Relaxed point defects in ScHf3N (Pmn21)

Each is one defect in a periodic cell, named by the atoms that it adds and removes. Nearby atoms may have rearranged, and its site needn't be the most stable one. Unless it was free, the lattice is the bulk crystal's, which may come from another functional.

Au in place of one Sc atom (AuHf36N12Sc11), relaxed in r2SCAN:
60
Lattice="6.445 5.637 -5.1388 -6.445 5.637 -5.1388 0 0 15.4163" pbc="T T T"
Hf 0 10.314 -7.684
N 0 8.513 -6.411
Hf -3.242 6.553 -5.157
Sc 0 6.617 -5.179
Hf 3.242 6.553 -5.157
Hf -1.65 9.267 -5.095
Hf 1.65 9.267 -5.095
N -3.277 8.355 -3.862
N 3.277 8.355 -3.862
Hf 0 4.745 -2.655
Sc -3.202 4.649 -2.572
Sc 3.202 4.649 -2.572
Hf 0 10.298 -2.588
Hf -1.615 7.615 -2.533
Hf 1.615 7.615 -2.533
N 0 3.026 -1.383
N 0 8.504 -1.279
Hf -3.215 6.588 -0.002
Sc 0 6.613 -0.01
Hf 3.215 6.588 -0.002
Hf -1.61 9.295 0.045
Hf 1.61 9.295 0.045
Hf -1.567 3.66 0.058
Hf 1.567 3.66 0.058
Au 0 0.72 0.297
N -3.21 8.399 1.297
N 3.21 8.399 1.297
Sc -3.211 4.645 2.548
Sc 3.211 4.645 2.548
Hf -1.57 1.972 2.602
Hf 1.57 1.972 2.602
Hf 0 4.706 2.579
Hf -1.594 7.664 2.635
Hf 1.594 7.664 2.635
Hf 0 10.388 2.607
N 0 2.878 3.87
N 0 8.591 3.902
Sc 0 0.979 5.14
Hf -3.219 6.603 5.138
Hf 3.219 6.603 5.138
Sc 0 6.66 5.14
Hf -1.626 3.645 5.179
Hf 1.626 3.645 5.179
Hf -1.658 9.32 5.202
Hf 1.658 9.32 5.202
N -3.235 8.4 6.445
N 3.235 8.4 6.445
Hf -1.605 1.975 7.745
Hf 1.605 1.975 7.745
Sc -3.196 4.658 7.682
Hf 0 4.674 7.69
Sc 3.196 4.658 7.682
Hf -1.622 7.627 7.757
Hf 1.622 7.627 7.757
N 0 2.867 8.99
Sc 0 0.978 10.29
Hf -1.616 3.662 10.313
Hf 1.616 3.662 10.313
Hf -1.565 1.978 12.888
Hf 1.565 1.978 12.888

Au in place of one Hf atom (AuHf35N12Sc12), relaxed in r2SCAN:
60
Lattice="6.445 5.637 -5.1388 -6.445 5.637 -5.1388 0 0 15.4163" pbc="T T T"
Hf 0 10.328 -7.719
N 0 8.521 -6.4
Hf -3.232 6.609 -5.112
Sc 0 6.636 -5.114
Hf 3.232 6.609 -5.112
Hf -1.629 9.293 -5.084
Hf 1.629 9.293 -5.084
Sc -3.229 4.665 -2.579
Hf 0 4.673 -2.568
Sc 3.229 4.665 -2.579
Hf -1.64 7.647 -2.52
Hf 1.64 7.647 -2.52
Hf 0 10.315 -2.542
N 0 2.86 -1.27
N 0 8.502 -1.27
Sc 0 0.959 -0.027
Hf -1.601 3.656 0.029
Hf 1.601 3.656 0.029
Hf -3.249 6.601 -0.007
Sc 0 6.613 -0.022
Hf 3.249 6.601 -0.007
Hf -1.634 9.278 0.044
Hf 1.634 9.278 0.044
N -3.158 2.821 1.328
N 3.158 2.821 1.328
N -3.24 8.401 1.297
N 3.24 8.401 1.297
Au 0 4.946 2.25
Hf -1.547 1.974 2.628
Hf 1.547 1.974 2.628
Sc -3.202 4.705 2.579
Sc 3.202 4.705 2.579
Hf -1.655 7.586 2.599
Hf 1.655 7.586 2.599
Hf 0 10.251 2.559
N 0 8.41 3.842
N 0 2.774 3.98
Sc 0 6.538 5.1
Hf -3.262 6.597 5.15
Hf 3.262 6.597 5.15
Sc 0 0.907 5.193
Hf -1.584 3.652 5.195
Hf 1.584 3.652 5.195
Hf -1.607 9.25 5.166
Hf 1.607 9.25 5.166
N -3.211 8.401 6.441
N 3.211 8.401 6.441
Sc -3.232 4.652 7.708
Hf 0 4.685 7.682
Sc 3.232 4.652 7.708
Hf -1.598 1.982 7.766
Hf 1.598 1.982 7.766
Hf -1.592 7.616 7.756
Hf 1.592 7.616 7.756
N 0 2.892 9.023
Sc 0 0.983 10.286
Hf -1.621 3.658 10.332
Hf 1.621 3.658 10.332
Hf -1.619 1.985 12.9
Hf 1.619 1.985 12.9

Au in place of one N atom (AuHf36N11Sc12), relaxed in r2SCAN:
60
Lattice="6.445 5.637 -5.1388 -6.445 5.637 -5.1388 0 0 15.4163" pbc="T T T"
Hf 0 10.354 -7.632
N 0 8.436 -6.455
Hf -3.235 6.596 -5.193
Sc 0 6.564 -5.183
Hf 3.235 6.596 -5.193
Hf -1.604 9.176 -5.15
Hf 1.604 9.176 -5.15
N -3.168 8.425 -3.863
N 3.168 8.425 -3.863
Sc -3.223 4.666 -2.592
Hf 0 4.686 -2.622
Sc 3.223 4.666 -2.592
Hf -1.601 7.557 -2.514
Hf 1.601 7.557 -2.514
Hf 0 10.231 -2.324
N 0 2.907 -1.296
N 0 8.4 -1.232
Sc 0 0.999 -0.031
Hf -1.615 3.693 0.029
Hf 1.615 3.693 0.029
Hf -3.32 6.629 -0.046
Sc 0 6.582 0.007
Hf 3.32 6.629 -0.046
Hf -1.61 9.286 0.051
Hf 1.61 9.286 0.051
N -3.236 8.431 1.271
N 3.236 8.431 1.271
Hf -1.72 1.939 2.452
Hf 1.72 1.939 2.452
Sc -3.298 4.696 2.504
Hf 0 4.732 2.498
Sc 3.298 4.696 2.504
Hf -1.608 7.612 2.606
Hf 1.608 7.612 2.606
Hf 0 10.328 2.583
N 0 8.518 3.855
Au 0 2.351 4.453
Hf -3.309 6.65 5.08
Sc 0 6.659 5.088
Hf 3.309 6.65 5.08
Hf -1.612 9.319 5.173
Hf 1.612 9.319 5.173
Hf -1.803 4.021 5.266
Hf 1.803 4.021 5.266
Sc 0 0.271 5.684
N -3.215 8.424 6.413
N 3.215 8.424 6.413
Hf -1.603 2.062 7.725
Hf 1.603 2.062 7.725
Sc -3.286 4.705 7.735
Sc 3.286 4.705 7.735
Hf 0 4.761 7.665
Hf -1.592 7.59 7.707
Hf 1.592 7.59 7.707
N 0 2.944 8.978
Sc 0 1.03 10.245
Hf -1.613 3.694 10.306
Hf 1.613 3.694 10.306
Hf -1.606 2.014 12.869
Hf 1.606 2.014 12.869
